Relaxed structures from a DFT study of the aqueous equilibrium [Hf(C2H3O2)(OH)3(H2O)3] ⇌ [Hf(C2H3O2)(OH)4(H2O)]⁻ + H2O + H⁺; ligand, in any protonation state: acetate

They can include metastable forms and fragments. Learned potentials proposed many of the starting structures.

A dissolved species (2 C, 10 H, 1 Hf and 7 O atoms, singlet), relaxed in B3LYP-D4 in a continuum of water:
20
pbc="F F F"
Hf -0.454 -0.83 -1.04
O -0.709 0.496 0.641
C -0.124 1.476 1.244
C -0.822 2.018 2.463
O 0.958 1.962 0.849
H -0.949 1.209 3.199
H -1.829 2.361 2.18
H -0.258 2.846 2.911
O 0.487 -1.937 -2.428
O -1.707 0.243 -2.175
O -1.767 -2.213 -0.398
O 1.302 0.61 -1.352
O 1.061 -1.769 0.493
H -1.574 -2.956 0.19
H 1.785 -2.296 0.117
H 1.333 -1.746 -2.855
H -1.744 0.258 -3.141
H 2.182 0.226 -1.49
H 1.353 1.207 -0.542
H 1.475 -1.166 1.133

A dissolved species (2 C, 8 H, 1 Hf and 6 O atoms, singlet), relaxed in B3LYP-D4 in a continuum of water:
17
pbc="F F F"
Hf -0.859 0.118 -0.958
O 0.492 1.218 0.541
C 0.33 0.321 1.429
C 1.006 0.399 2.759
O -0.411 -0.674 1.121
H 1.236 1.44 3.02
H 0.389 -0.075 3.535
H 1.953 -0.161 2.687
O -0.217 1.114 -2.566
O -2.457 1.202 -0.48
O 1.124 -1.074 -1.257
O -1.851 -1.513 -1.563
H 0.62 1.018 -3.039
H -2.55 2.163 -0.423
H 1.405 -1.243 -2.171
H 1.244 -1.91 -0.777
H -1.455 -2.344 -1.857

A dissolved species (2 C, 12 H, 1 Hf and 8 O atoms, singlet), relaxed in B3LYP-D4 in a continuum of water:
23
pbc="F F F"
Hf 0.637 0.978 -0.386
O -0.47 -0.943 -0.389
C -0.983 -1.745 0.477
C -1.57 -3.024 -0.061
O -1.001 -1.488 1.704
H -1.97 -3.652 0.744
H -2.371 -2.78 -0.777
H -0.794 -3.574 -0.617
O -0.952 1.186 1.305
O -0.145 2.718 -1.128
O 1.803 2.171 0.818
O 1.596 -0.381 1.299
O -0.346 0.558 -2.51
O 2.223 0.417 -1.52
H 2.068 0.19 1.928
H -0.046 3.52 -0.596
H -0.927 -0.219 -2.466
H 1.946 3.083 0.529
H 3.105 0.413 -1.122
H -0.742 1.819 2.01
H -0.903 1.305 -2.787
H -1.069 0.3 1.732
H 0.911 -0.851 1.815

A dissolved species (2 C, 10 H, 1 Hf and 7 O atoms, singlet), relaxed in B3LYP-D4 in a continuum of water:
20
pbc="F F F"
Hf 0.595 0.654 -1.054
O -2.095 -0.827 0.929
C -1.014 -1.45 0.858
C -0.809 -2.738 1.611
O -0.017 -1.038 0.15
H -1.715 -3.033 2.154
H -0.517 -3.532 0.906
H 0.025 -2.611 2.32
O 0.762 1.504 1.127
O -1.613 1.153 -0.696
O 2.559 0.258 -0.967
O 0.231 -0.274 -2.787
O 0.618 2.598 -1.606
H 1.316 2.292 1.253
H 1.445 3.061 -1.797
H 3.152 0.478 -0.236
H -1.826 2.039 -0.363
H -0.139 0.099 -3.598
H -1.972 0.483 -0.033
H 1.013 0.883 1.831

A dissolved species (2 C, 8 H, 1 Hf and 6 O atoms, singlet), relaxed in B3LYP-D4 in a continuum of water:
17
pbc="F F F"
Hf -0.951 0.834 0.417
O -0.345 -1.269 -0.227
C 0.817 -1.171 0.291
C 1.804 -2.288 0.206
O 1.107 -0.064 0.854
H 1.291 -3.259 0.187
H 2.359 -2.175 -0.74
H 2.522 -2.238 1.036
O -2.582 0.917 -0.737
O 0.135 1.37 -1.582
O -1.786 0.245 2.124
O -0.416 2.674 0.982
H -2.468 -0.424 2.267
H -0.011 0.785 -2.343
H -2.64 1.209 -1.657
H 0.07 3.332 0.467
H 1.095 1.521 -1.546

A dissolved species (2 C, 10 H, 1 Hf and 7 O atoms, singlet), relaxed in B3LYP-D4 in a continuum of water:
20
pbc="F F F"
Hf 1.024 0.324 -0.209
O -0.819 -0.354 -1.458
C -1.647 -0.103 -0.524
C -3.124 -0.202 -0.741
O -1.163 0.273 0.591
H -3.356 -0.951 -1.51
H -3.642 -0.431 0.2
H -3.479 0.78 -1.098
O 0.978 0.793 2.097
O 0.759 2.294 -0.524
O 2.948 0.193 0.483
O 1.869 -0.04 -2.022
O 0.885 -1.883 0.465
H 0.341 2.875 0.126
H 3.625 -0.01 -0.178
H 1.755 0.515 2.609
H 1.266 -0.149 -2.771
H 1.547 -2.178 1.111
H 0.039 -2.269 0.745
H 0.196 0.523 2.606

A dissolved species (2 C, 12 H, 1 Hf and 8 O atoms, singlet), relaxed in B3LYP-D4 in a continuum of water:
23
pbc="F F F"
Hf -0.832 -0.822 -0.012
O 1.293 -0.241 0.123
C 2.011 0.736 0.537
C 3.487 0.66 0.233
O 1.54 1.718 1.163
H 3.901 -0.264 0.667
H 4.024 1.53 0.629
H 3.629 0.599 -0.857
O -0.421 0.944 -1.657
O -2.825 0.074 -0.961
O -0.876 -1.888 -1.738
O -0.962 1.121 1.171
O 0.073 -2.399 0.927
O -2.459 -1.347 1.134
H -2.287 -1.885 1.918
H -1.32 -1.531 -2.52
H -0.127 1.788 -1.275
H -0.496 -3.138 1.183
H -1.375 1.05 2.045
H -3.524 0.203 -0.301
H -2.717 0.918 -1.426
H 0.282 0.691 -2.276
H -0.02 1.481 1.293

A dissolved species (2 C, 14 H, 1 Hf and 9 O atoms, singlet), relaxed in B3LYP-D4 in a continuum of water:
26
pbc="F F F"
Hf -0.427 0.14 0.83
O 0.626 -0.294 -1.059
C 0.859 0.22 -2.212
C 1.591 -0.659 -3.197
O 0.511 1.381 -2.53
H 2.547 -0.981 -2.758
H 0.995 -1.567 -3.382
H 1.772 -0.136 -4.144
O -1.928 1.077 1.885
O -0.25 -0.529 3.122
O 1.373 -1.518 1.194
O -2.151 0.139 -0.854
O 1.141 1.306 1.517
O -1.334 -1.727 0.752
O -0.583 2.189 -0.312
H -2.797 0.859 -0.772
H 1.693 -1.666 0.287
H 0.026 2.795 0.139
H 1.683 1.001 2.256
H -0.891 -2.472 1.177
H -0.977 -0.069 3.574
H -2.385 1.811 1.453
H -2.642 -0.682 -0.686
H 2.142 -1.173 1.675
H -0.183 2.027 -1.223
H -0.412 -1.475 3.269

A dissolved species with 12 outer waters (2 C, 34 H, 1 Hf and 19 O atoms, singlet), relaxed in B3LYP-D4 in a continuum of water:
56
pbc="F F F"
Hf -0.419 1.007 -0.051
O -0.619 2.039 1.816
C -0.065 2.959 2.528
C -0.897 3.531 3.645
O 1.096 3.372 2.308
H -1.331 2.716 4.243
H -1.734 4.093 3.201
H -0.305 4.2 4.281
O 0.402 0.163 -1.737
O -1.616 2.344 -0.936
O -1.808 -0.424 0.282
O 1.421 2.327 -0.154
O 1.035 -0.313 1.186
H -1.658 -1.075 0.991
H 1.681 -0.847 0.651
H 1.277 0.441 -2.045
H -2.165 2.212 -1.743
H 2.276 1.86 -0.375
H 1.53 2.784 0.719
H 1.599 0.173 1.85
O -0.855 -3.835 -0.111
H -0.949 -4.798 -0.159
H -1.672 -3.454 -0.532
O -1.113 0.139 -4.02
H -0.557 0.193 -3.203
H -1.3 -0.82 -4.099
O -0.134 -3.611 4.588
H 0.728 -4.043 4.5
H -0.282 -3.168 3.717
O -3.118 1.762 -3.196
H -3.201 2.484 -3.837
H -2.438 1.148 -3.58
O 0.793 -2.521 -1.944
H 0.55 -1.564 -1.841
H 0.268 -3.003 -1.264
O 3.584 0.945 -0.896
H 4.431 1.157 -0.474
H 3.419 -0.004 -0.693
O 2.61 1.032 2.898
H 2.284 1.942 2.746
H 3.516 1.03 2.55
O -2.827 -2.41 -1.333
H -2.41 -2.419 -2.221
H -2.49 -1.599 -0.88
O -1.345 -2.634 -3.74
H -0.497 -2.748 -3.25
H -1.41 -3.385 -4.349
O -0.638 -2.345 2.201
H 0.044 -1.682 1.958
H -0.668 -2.968 1.438
O 2.833 -1.668 -0.32
H 3.381 -2.352 0.094
H 2.238 -2.131 -0.961
O -1.039 4.923 -0.206
H -0.185 4.846 0.244
H -1.252 3.997 -0.485

A dissolved species with 12 outer waters (2 C, 34 H, 1 Hf and 19 O atoms, singlet), relaxed in B3LYP-D4 in a continuum of water:
56
pbc="F F F"
Hf -0.54 1.12 0.361
O -0.942 2.505 1.952
C -0.306 3.273 2.774
C -1.114 3.822 3.922
O 0.902 3.552 2.638
H -1.532 2.985 4.502
H -1.964 4.398 3.524
H -0.503 4.46 4.572
O 0.345 -0.038 -1.052
O -1.419 2.379 -0.977
O -2.086 -0.131 0.745
O 1.371 2.306 0.328
O 0.612 0.042 1.997
H -1.92 -1.094 0.727
H 1.501 -0.337 1.777
H 1.044 0.287 -1.66
H -1.93 3.156 -0.709
H 2.248 1.896 0.076
H 1.452 2.816 1.177
H 0.133 -0.627 2.551
O -0.951 -1.631 -2.858
H -1.697 -2.087 -2.401
H -0.567 -1.027 -2.174
O 1.172 -2.483 -0.255
H 1.228 -3.018 -1.079
H 0.869 -1.588 -0.567
O -2.994 -0.054 3.296
H -2.762 -0.005 2.329
H -3.868 -0.47 3.328
O 0.877 -3.712 -2.727
H 0.222 -2.988 -2.881
H 1.58 -3.556 -3.376
O 0.385 3.081 -2.913
H -0.106 3.205 -3.739
H -0.302 2.841 -2.237
O -0.861 -1.729 3.421
H -1.678 -1.184 3.559
H -0.585 -2.042 4.295
O -2.862 -2.958 -1.347
H -2.405 -2.962 -0.476
H -3.659 -2.425 -1.207
O 2.956 -1.067 1.155
H 3.569 -1.519 1.753
H 2.482 -1.773 0.645
O 3.563 1.068 -0.526
H 3.189 0.883 -1.414
H 3.452 0.239 -0.008
O 2.139 0.949 -2.959
H 1.554 1.744 -3.014
H 1.795 0.331 -3.645
O 0.954 -0.822 -4.769
H 0.58 -0.352 -5.529
H 0.179 -1.13 -4.254
O -1.267 -2.97 0.935
H -1.167 -2.696 1.871
H -0.367 -2.861 0.541

A dissolved species with 12 outer waters (2 C, 34 H, 1 Hf and 19 O atoms, singlet), relaxed in B3LYP-D4 in a continuum of water:
56
pbc="F F F"
Hf 0.596 -0.397 -0.982
O -1.079 -0.588 -2.577
C -2.021 -0.468 -1.724
C -3.457 -0.498 -2.134
O -1.677 -0.295 -0.517
H -3.584 -1.031 -3.085
H -4.072 -0.951 -1.344
H -3.789 0.545 -2.267
O 0.395 -0.034 1.306
O 0.479 1.584 -1.365
O 2.549 -0.354 -0.217
O 1.623 -1.203 -2.571
O 0.075 -2.481 -0.35
H 1.025 2.266 -0.911
H 3.198 -0.701 -0.846
H 1.044 -0.556 1.831
H 1.113 -1.477 -3.355
H 0.838 -3.065 -0.064
H -0.664 -2.617 0.307
H -0.495 -0.185 1.725
O -4.356 3.956 2.627
H -3.638 3.41 2.225
H -4.01 4.861 2.613
O 3.932 1.781 0.688
H 3.41 0.983 0.403
H 4.016 1.698 1.649
O 3.304 -3.224 -2.015
H 4.206 -2.878 -2.081
H 2.708 -2.458 -2.255
O -1.966 2.74 -1.158
H -1.068 2.323 -1.272
H -1.831 3.682 -1.338
O -2.408 2.346 1.529
H -1.508 2.58 1.854
H -2.333 2.465 0.548
O -2.054 -0.208 2.444
H -2.324 0.68 2.094
H -2.039 -0.118 3.409
O 2.209 -3.872 0.414
H 2.736 -3.656 -0.395
H 2.494 -3.226 1.094
O 1.895 3.543 0.063
H 2.693 3.004 0.279
H 1.317 3.405 0.845
O 0.276 2.661 2.169
H 0.574 2.767 3.085
H 0.455 1.722 1.939
O -1.969 -2.778 1.362
H -2.082 -1.89 1.77
H -1.78 -3.375 2.101
O 2.545 -1.608 2.101
H 2.747 -1.135 1.245
H 3.236 -1.343 2.727
O -0.243 -1.944 -4.798
H -0.464 -2.885 -4.723
H -0.776 -1.506 -4.099

A dissolved species with 12 outer waters (2 C, 34 H, 1 Hf and 19 O atoms, singlet), relaxed in B3LYP-D4 in a continuum of water:
56
pbc="F F F"
Hf -0.077 0.997 0.422
O -1.925 0.144 -0.684
C -2.786 0.574 0.151
C -4.238 0.266 -0.018
O -2.34 1.244 1.13
H -4.381 -0.812 0.168
H -4.853 0.843 0.684
H -4.542 0.463 -1.056
O -0.095 1.883 2.544
O -0.34 2.872 -0.319
O 1.929 1.003 0.996
O 0.748 0.338 -1.351
O -0.323 -0.914 1.479
H -0.76 3.564 0.212
H 2.539 1.313 0.302
H 0.68 1.678 3.117
H 0.248 0.405 -2.19
H 0.314 -1.237 2.179
H -0.944 -1.661 1.222
H -0.906 1.794 3.106
O 3.046 -1.528 0.897
H 2.65 -0.622 0.963
H 2.521 -1.941 0.174
O 2.245 0.969 3.6
H 2.368 1.028 2.61
H 2.964 1.475 4.006
O 1.51 -2.222 -1.321
H 1.241 -1.258 -1.365
H 2.105 -2.356 -2.074
O -1.492 2.974 -2.776
H -1.215 3.803 -3.194
H -1.056 2.973 -1.882
O -2.331 -1.296 -2.98
H -2.334 -0.812 -2.123
H -1.725 -0.74 -3.515
O 5.055 -0.664 -0.808
H 4.415 -1.057 -0.166
H 5.216 -1.362 -1.461
O 3.274 1.379 -1.616
H 3.9 0.647 -1.428
H 2.379 0.96 -1.634
O -0.557 0.672 -3.865
H 0.058 0.841 -4.593
H -0.897 1.56 -3.581
O 1.519 -1.721 3.237
H 1.807 -0.848 3.584
H 2.158 -1.887 2.508
O -0.983 -3.374 -1.724
H -0.068 -3.022 -1.615
H -1.444 -2.689 -2.265
O -2.503 1.632 3.812
H -2.789 1.392 2.904
H -2.599 0.818 4.331
O -1.928 -2.87 0.763
H -2.826 -2.519 0.664
H -1.632 -3.091 -0.164

A dissolved species with 12 outer waters (2 C, 36 H, 1 Hf and 20 O atoms, singlet), relaxed in B3LYP-D4 in a continuum of water:
59
pbc="F F F"
Hf 0.095 -0.48 0.302
O -2.044 0.064 0.172
C -3.067 -0.109 -0.571
C -4.328 0.609 -0.162
O -3.059 -0.844 -1.596
H -4.655 0.222 0.816
H -4.115 1.681 -0.034
H -5.128 0.468 -0.899
O 0.251 1.368 1.218
O -0.617 -1.812 1.67
O 1.842 -0.962 -0.752
O -0.08 0.935 -1.544
O -0.725 -1.953 -1.246
O 1.806 -0.76 1.879
H -0.263 2.104 0.836
H -1.525 -2.169 1.579
H 2.557 -1.324 -0.21
H 0.814 1.146 -1.925
H -0.653 0.704 -2.318
H -0.143 -2.095 -2.042
H -1.623 -1.62 -1.548
H 2.397 0.03 1.888
H 1.472 -0.88 2.797
O 2.669 2.649 4.203
H 1.772 2.222 4.209
H 3.198 2.132 4.828
O 0.187 1.523 3.943
H 0.168 1.487 2.951
H 0.202 0.578 4.199
O 0.266 -1.299 4.104
H 0.453 -2.087 4.635
H -0.201 -1.612 3.275
O -1.789 -4.456 -0.577
H -1.129 -5.045 -0.181
H -1.292 -3.64 -0.812
O 1.042 0.013 -4.662
H 1.563 0.526 -4.011
H 0.111 0.164 -4.407
O -1.66 0.361 -3.693
H -2.127 1.151 -4.005
H -2.304 -0.116 -3.127
O -1.195 3.255 -0.449
H -0.829 2.527 -0.997
H -0.661 4.031 -0.678
O 2.466 1.08 -2.406
H 2.449 0.286 -1.812
H 2.962 1.766 -1.897
O 1.237 -2.271 -3.036
H 1.659 -1.832 -2.255
H 1.19 -1.555 -3.709
O 3.751 2.904 -0.776
H 3.521 2.542 0.117
H 4.718 2.859 -0.825
O 2.882 1.783 1.563
H 1.902 1.792 1.39
H 2.967 2.161 2.469
O -3.165 -3.009 1.335
H -3.419 -3.552 2.095
H -2.769 -3.642 0.689
